Relaxed surfaces of La3Y3Al3LiSe14 (P3)

Miller indices refer to the conventional cell with roughly a = 10.2 Å, c = 6.4 Å. A slab's termination, or an adsorbate's site, needn't be the most stable one. Unless it was free, the lattice is the bulk crystal's, which may come from another functional.

A (10-10) slab (6 Al, 6 La, 2 Li, 28 Se and 6 Y atoms), relaxed in r2SCAN+rVV10 with the first 28 atoms held:
48
Lattice="6.4141 0 0 0 10.2716 0 0 0 33.8768" pbc="T T F"
Se 3.448 8.236 12.065
Y 4.812 5.5 12.533
Se 0.255 0 12.923
Al 4.338 0 12.923
Se 2.032 5.358 13.727
La 1.66 2.428 13.882
La 1.66 8.227 14.546
Se 5.366 3.427 14.711
Se 5.366 7.01 14.997
Se 3.448 0.275 15.115
Al 0.414 5.136 15.888
Li 3.573 5.136 15.888
Se 0.076 10.038 16.716
Se 2.032 3.153 16.776
Se 2.032 6.896 17.161
Y 4.812 2.048 17.251
Y 4.812 7.86 17.881
Se 5.366 4.97 17.957
Al 1.082 0 18.853
Se 3.458 0 18.853
La 1.66 4.752 19.236
Se 0.076 1.968 19.72
Se 0.076 8.537 20.125
Se 3.448 6.896 20.484
Se 3.448 3.1 20.961
Y 4.812 0.364 21.428
Se 0.255 5.136 21.819
Al 4.338 5.136 21.819
Se 6.237 4.923 7.868
Se 2.272 7.985 8.039
Se 5.394 0.055 8.847
Y 4.773 7.391 8.817
Y 4.958 2.763 9.35
Al 1.05 5.292 9.854
Se 3.412 5.084 10.045
La 1.616 9.743 10.163
Se 0.153 7.152 11.039
Se 0.228 3.497 11.297
Se 3.366 1.714 11.531
Se 2.169 0.171 22.546
La 1.595 7.57 22.686
La 1.874 3.093 23.514
Se 5.39 2.071 23.694
Se 3.398 5.559 23.991
Se 5.52 8.709 23.959
Al 0.438 0.323 24.437
Li 3.754 0.251 24.773
Se 1.84 1.276 26

A (10-10) slab (12 Al, 12 La, 4 Li, 56 Se and 12 Y atoms), relaxed in r2SCAN+rVV10 with the first 52 atoms held:
96
Lattice="10.2716 0 0 0 12.8281 0 0 0 33.4918" pbc="T T F"
Se 8.236 2.967 12.065
Se 8.236 9.381 12.065
Y 5.5 1.602 12.533
Y 5.5 8.016 12.533
Al 0 2.076 12.923
Se 0 6.159 12.923
Al 0 8.49 12.923
Se 0 12.573 12.923
Se 5.358 4.382 13.727
Se 5.358 10.796 13.727
La 2.428 4.755 13.882
La 2.428 11.169 13.882
La 8.227 4.755 14.546
La 8.227 11.169 14.546
Se 3.427 1.048 14.711
Se 3.427 7.462 14.711
Se 7.01 1.048 14.997
Se 7.01 7.462 14.997
Se 0.275 2.967 15.115
Se 0.275 9.381 15.115
Li 5.136 2.841 15.888
Al 5.136 6 15.888
Li 5.136 9.255 15.888
Al 5.136 12.414 15.888
Se 10.038 6.338 16.716
Se 10.038 12.752 16.716
Se 3.153 4.382 16.776
Se 3.153 10.796 16.776
Se 6.896 4.382 17.161
Se 6.896 10.796 17.161
Y 2.048 1.602 17.251
Y 2.048 8.016 17.251
Y 7.86 1.602 17.881
Y 7.86 8.016 17.881
Se 4.97 1.048 17.957
Se 4.97 7.462 17.957
Se 0 2.956 18.853
Al 0 5.333 18.853
Se 0 9.37 18.853
Al 0 11.747 18.853
La 4.752 4.755 19.236
La 4.752 11.169 19.236
Se 1.968 6.338 19.72
Se 1.968 12.752 19.72
Se 8.537 6.338 20.125
Se 8.537 12.752 20.125
Se 6.896 2.967 20.484
Se 6.896 9.381 20.484
Se 3.1 2.967 20.961
Se 3.1 9.381 20.961
Y 0.364 1.602 21.428
Y 0.364 8.016 21.428
Se 5.21 0.273 7.874
Se 5.21 6.688 7.874
Se 2.047 4.328 8.23
Se 2.047 10.742 8.23
Se 10.071 1.251 8.9
Se 10.071 7.665 8.9
Y 2.698 1.814 9.077
Y 2.698 8.228 9.077
Y 7.367 1.564 9.236
Y 7.367 7.978 9.236
Al 5.058 5.465 9.882
Al 5.058 11.879 9.882
Se 5.148 3.09 10.051
La 0.036 4.853 10.146
Se 5.148 9.504 10.051
La 0.036 11.267 10.146
Se 7.096 6.072 11.083
Se 7.096 12.486 11.083
Se 3.371 6.389 11.246
Se 3.371 12.803 11.246
Se 1.802 2.965 11.646
Se 1.802 9.379 11.646
Al 5.152 2.147 21.892
Se 5.137 6.202 21.898
Al 5.152 8.561 21.892
Se 5.137 12.616 21.898
Se 0.255 4.378 22.499
Se 0.255 10.792 22.499
La 7.556 4.721 22.881
La 7.556 11.135 22.881
La 3.047 4.751 23.297
La 3.047 11.165 23.297
Se 8.534 1.24 23.395
Se 8.534 7.654 23.395
Se 1.831 0.978 24.133
Se 5.322 3.08 24.076
Se 1.831 7.392 24.133
Se 5.322 9.494 24.076
Al 10.093 6.133 24.363
Al 10.093 12.548 24.363
Li 10.055 2.823 24.715
Li 10.055 9.237 24.715
Se 8.906 4.754 25.751
Se 8.906 11.168 25.751

A (02-21) slab (9 Al, 9 La, 3 Li, 42 Se and 9 Y atoms), relaxed in r2SCAN+rVV10 with the first 24 atoms held:
72
Lattice="10.2716 0 0 -5.1358 15.6106 0 0 0 26.0269" pbc="T T F"
Se 1.874 3.902 11.498
Se 1.761 7.666 11.475
Al 0 5.611 11.599
Se 3.401 13.018 11.58
Se 8.563 3.739 11.734
Se -1.983 7.447 11.791
Se -3.168 12.788 11.913
Y 2.724 10.361 12.468
Al 5.136 1.875 12.617
Se -0.165 10.86 12.721
Se 3.1 0.655 12.814
Y -3.088 10.002 12.986
Se 6.896 0.383 13.206
Y 0.364 2.042 13.208
Al 5.136 13.12 13.198
La -0.384 13.813 13.213
La 3.091 5.87 13.412
Li 0 8.207 13.399
Se 5.136 3.791 13.945
La 7.564 5.491 13.957
Se 5.411 7.663 13.963
Se 0.222 5.709 14.297
Se 4.902 11.076 14.382
Se 5.136 15.073 14.552
Se 2.468 3.017 7.845
Se -3.365 14.571 7.841
Se 3.279 7.698 7.887
Se 8.51 1.993 7.966
Al 9.995 0.09 8.142
Se 3.405 13.847 8.148
Se 7.152 7.235 8.186
Se -2.201 10.958 8.886
Li 0.232 3.042 9.064
Se -0.171 5.574 9.078
Y 2.701 5.38 9.165
Al 5.127 7.787 9.337
Y 7.318 4.684 9.426
La -0.515 8.472 9.381
Se 1.591 10.635 9.544
Al -0.249 11.988 9.534
Y 5.551 12.55 9.571
La 2.931 0.916 9.724
La 7.542 0.123 10.228
Se -0.181 14.211 10.182
Se 5.53 2.364 10.298
Se 0.173 0.492 10.782
Se 5.035 5.825 10.782
Se 5.142 9.786 10.808
Se 1.999 9.12 15.104
Se 8.548 2.79 15.229
Se 1.789 12.979 15.201
Al 0.127 10.717 15.315
Se -1.694 8.949 15.431
Se -2.013 12.956 15.544
Se 1.95 2.39 15.787
Y 7.8 0.174 15.949
Al 5.179 7.225 16.326
Se 3.137 5.965 16.568
Y 0.505 7.035 16.624
La 4.719 3.379 16.745
Y -3.466 15.212 16.712
Se 6.767 5.563 16.895
Se 5.16 0.467 17.045
Al -0.088 2.954 17.004
La 3.301 11.167 16.981
Li 0.036 13.482 16.984
La -2.802 10.897 17.404
Se 5.183 9.052 17.848
Se 0.254 10.905 17.832
Se 9.731 0.829 18.045
Se 5.467 12.938 17.97
Se -0.026 4.941 18.241

A (2-1-11) slab (9 Al, 9 La, 3 Li, 42 Se and 9 Y atoms), relaxed in r2SCAN+rVV10 with the first 28 atoms held:
72
Lattice="12.1098 0 0 -0.959 12.0718 0 0 0 28.3523" pbc="T T F"
Se 8.047 11.761 11.829
Se 4.031 11.84 12.089
Se -0.071 1.799 12.25
Se 6.93 3.132 12.514
Se 3.95 5.495 12.584
Al 10.411 11.271 12.613
Al 3.011 7.63 13.031
Se 9.777 8.849 13.034
Se 10.347 4.866 13.135
Y 1.281 4.324 13.236
Se 0.84 10.834 13.451
La 9.408 2.009 13.691
Se 0.809 7.119 13.756
Y 7.033 9.622 13.764
Se 3.333 2.295 14.246
Se 7.127 6.576 14.295
Se 4.27 8.992 14.516
Li 0.934 1.011 14.588
Se 7.033 0.151 14.875
La 5.614 4.1 14.988
Al 9.092 5.473 15.066
Y 3.25 11.683 15.079
Se 9.775 11.891 15.173
La -0.714 9.381 15.506
Se 0.294 3.367 15.838
Se 8.387 3.446 16.098
Se 3.326 5.477 16.259
Se 10.327 6.81 16.523
Se 4.447 8.029 7.898
Se 7.643 9.884 8.195
Se 0.35 1.481 8.533
Al 6.674 7.694 8.714
Se 6.426 5.325 8.909
Se 6.863 0.978 8.992
Y 9.737 0.401 9.245
Se 9.828 7.056 9.549
La 5.021 10.315 9.674
Y 3.776 5.932 9.827
Se 9.452 3.134 9.947
Al 11.751 3.181 9.93
Se 3.701 2.859 10.202
Se 11.109 10.583 10.31
Li 8.797 9.201 10.384
Se 0.899 5.149 10.461
Se 2.548 8.5 10.821
La 2.171 0.426 10.862
Al 5.71 1.787 10.91
Y -0.292 7.846 11.192
La 8.062 5.668 11.321
Se 6.357 8.243 11.291
Al 2.604 2.783 16.623
Se 7.3 9.202 16.68
Se 1.947 0.288 16.935
Y 4.653 7.903 17.061
Al 6.437 11.422 17.085
Se 5.272 2.345 17.526
Se 1.623 8.371 17.457
Y 11.24 1.29 17.666
Se 4.272 10.679 17.811
La 0.533 5.541 17.995
Li 4.332 4.511 18.444
Se 10.492 10.351 18.372
Se 8.598 0.63 18.666
Y 7.797 3.365 18.677
Se 6.481 6.004 18.707
La 8.937 7.836 18.827
Se 2.129 3.215 19.083
Se 10.471 3.635 19.165
La 3.532 0.577 19.301
Al 0.341 9.258 19.335
Se 11.451 7.239 20.202
Se 1.429 10.622 20.875

A (20-21) slab (9 Al, 9 La, 3 Li, 42 Se and 9 Y atoms), relaxed in r2SCAN+rVV10 with the first 28 atoms held:
72
Lattice="10.2716 0 0 5.1358 15.6106 0 0 0 26.4566" pbc="T T F"
Se 12.255 6.435 11.327
Se 8.511 0.214 11.525
Li 10.272 8.207 11.475
Se 11.98 10.352 11.529
Se 8.511 6.215 11.643
Se 8.397 10.189 11.765
Se 7.171 15.553 11.917
La 12.979 13.049 12.391
Al 5.136 4.47 12.492
Se 10.049 13.443 12.476
Se 3.168 3.15 12.631
La 7.18 12.67 12.937
Se 6.87 2.919 12.963
Al 10.272 0.186 13.129
Y 4.772 0.798 13.079
La 10.655 4.727 13.136
Y 3.088 8.449 13.301
Al 10.272 10.882 13.33
Se 5.136 6.423 13.846
Y 7.547 8.09 13.819
Se 5.369 10.133 13.817
Se 10.437 8.502 14.197
Se 4.861 13.815 14.423
Se 10.272 2.101 14.458
Se 12.255 11.705 14.982
Li 10.272 13.478 15.13
Se 6.845 0.012 15.184
Se 8.511 5.485 15.18
Li 10.091 3.221 7.468
Se 3.456 10.244 7.688
Se 1.899 5.003 7.85
Se 8.855 1.108 7.972
Se 8.385 4.91 8.123
Se 7.29 10.107 8.154
La 2.812 7.741 8.835
Se 10.186 8.147 8.775
Se 8.14 13.442 9.006
Al 5.188 10.409 9.244
La 7.323 7.391 9.321
Se 11.863 13.109 9.294
Y 9.76 11.028 9.445
Al 10.321 5.554 9.473
La 5.425 14.987 9.487
Al 10.067 14.429 9.812
Y 3.034 3.484 9.933
Y 7.676 2.695 9.993
Se 5.027 1.185 10.087
Se 5.415 4.861 10.086
Se 10.497 3.258 10.546
Se 5.082 12.336 10.719
Se 4.97 8.516 10.762
Se 8.469 11.408 15.215
Se 3.449 0.059 15.573
Se 1.966 5.329 15.633
La 7.731 2.754 16.246
Al 5.131 9.885 16.186
Se 3.116 8.598 16.354
Y 4.636 6.222 16.509
La 1.974 2.498 16.719
Se 6.754 8.208 16.658
La 10.659 9.938 16.803
Al 10.179 5.717 16.932
Se 4.905 3.516 16.98
Y 7.327 13.493 16.976
Y 13.81 14.206 16.963
Al 10.585 15.373 17.158
Se 5.107 11.842 17.586
Se 5.735 15.553 17.87
Se 9.959 13.214 17.981
Se 9.916 3.638 18.096
Se 10.254 7.588 18.296
Se 7.171 0.576 18.513
